Relaxed structures from a DFT study of the aqueous cleavage of the Si-C bond of SiF3-CH(SiH3)2 (a cluster model of SiC or SiCO) by HF; 3 further explicit waters

They can include metastable forms and fragments. Learned potentials proposed many of the starting structures.

The reactants' complex (1 C, 4 F, 14 H, 3 O and 3 Si atoms, singlet), relaxed in B3LYP-D4 in a continuum of water:
25
pbc="F F F"
F 2.445 -0.672 1.647
Si 1.402 0.52 1.847
F 0.484 0.099 3.081
F 2.277 1.743 2.395
C 0.494 0.961 0.341
Si -0.821 2.31 0.564
Si 1.595 1.337 -1.158
F -0.215 -2.336 1.32
O -1.198 -1.005 -2.062
O -2.46 -0.935 0.398
O 0.666 -2.541 -0.915
H -0.07 0.052 0.07
H -0.162 3.64 0.593
H -1.75 2.253 -0.587
H -1.571 2.118 1.828
H 0.748 1.876 -2.248
H 2.616 2.348 -0.793
H 2.271 0.1 -1.614
H 0.199 -2.436 0.387
H -1.765 -0.947 -1.254
H -1.74 -1.462 -2.723
H -1.766 -1.446 0.862
H -3.259 -1.478 0.47
H 1.54 -2.128 -1
H 0.039 -1.972 -1.447

The products' complex (1 C, 4 F, 14 H, 3 O and 3 Si atoms, singlet), relaxed in B3LYP-D4 in a continuum of water:
25
pbc="F F F"
F 1.826 1.353 0.897
Si 1.877 0.17 2.112
F 1.918 -1.012 3.311
F 2.802 -0.762 1.145
C 0.125 -1.045 -1.405
Si -0.574 -2.346 -0.254
Si -1.068 -0.347 -2.666
F 2.663 1.214 3.086
O -1.528 1.517 0.872
O 0.2 0.108 2.077
O 0.057 2.861 -0.52
H 0.988 -1.48 -1.94
H -1.021 -3.532 -1.033
H 0.437 -2.802 0.733
H -1.752 -1.823 0.486
H -2.244 0.258 -1.983
H -1.566 -1.41 -3.579
H -0.423 0.71 -3.49
H 0.042 2.73 -1.482
H -2.126 0.946 0.356
H -0.845 0.911 1.363
H 0.509 -0.208 -0.8
H -0.2 -0.514 2.705
H 0.86 2.402 -0.196
H -0.957 2.099 0.205

An intermediate (1 C, 4 F, 14 H, 3 O and 3 Si atoms, singlet), relaxed in B3LYP-D4 in a continuum of water:
25
pbc="F F F"
F -1.539 3.101 0.783
Si -0.182 2.102 0.64
F -0.646 1.324 2.025
F 0.799 3.401 0.807
C -0.646 1.433 -1.037
Si -1.75 -0.082 -0.916
Si 0.804 1.138 -2.194
F 1.278 1.109 0.699
O 1.519 -1.334 1.47
O 1.385 -2.902 -0.553
O -0.578 -1.344 2.924
H -1.29 2.189 -1.521
H -1.089 -1.175 -0.164
H -2.07 -0.588 -2.277
H -3.025 0.251 -0.231
H 0.313 1.137 -3.598
H 1.837 2.199 -2.076
H 1.45 -0.177 -1.952
H 1.48 -0.393 1.129
H 1.44 -1.964 0.66
H -1.294 -1.898 2.575
H 1.471 -2.357 -1.354
H 0.504 -3.305 -0.625
H 0.676 -1.439 2.056
H -0.848 -0.425 2.731

An intermediate (1 C, 4 F, 14 H, 3 O and 3 Si atoms, singlet), relaxed in B3LYP-D4 in a continuum of water:
25
pbc="F F F"
F 0.629 -2.003 1.461
Si -0.477 -0.891 0.831
F -1.817 0.187 0.536
F -1.431 -2.153 0.246
C 0.467 -0.431 -0.76
Si -0.321 -1.074 -2.325
Si 2.293 -0.814 -0.693
F 0.194 0.323 1.842
O -1.501 2.599 -0.21
O -1.551 -1.281 2.574
O 0.644 2.823 0.981
H 0.419 0.67 -0.859
H 0.349 -0.494 -3.525
H -0.205 -2.551 -2.451
H -1.759 -0.712 -2.426
H 2.57 -2.273 -0.771
H 2.942 -0.285 0.535
H 2.999 -0.19 -1.849
H 1.414 2.874 0.391
H -1.041 -1.103 3.382
H -1.706 1.638 0.02
H -0.533 2.782 0.249
H -1.831 -2.21 2.637
H 0.657 1.913 1.361
H -1.404 2.654 -1.178
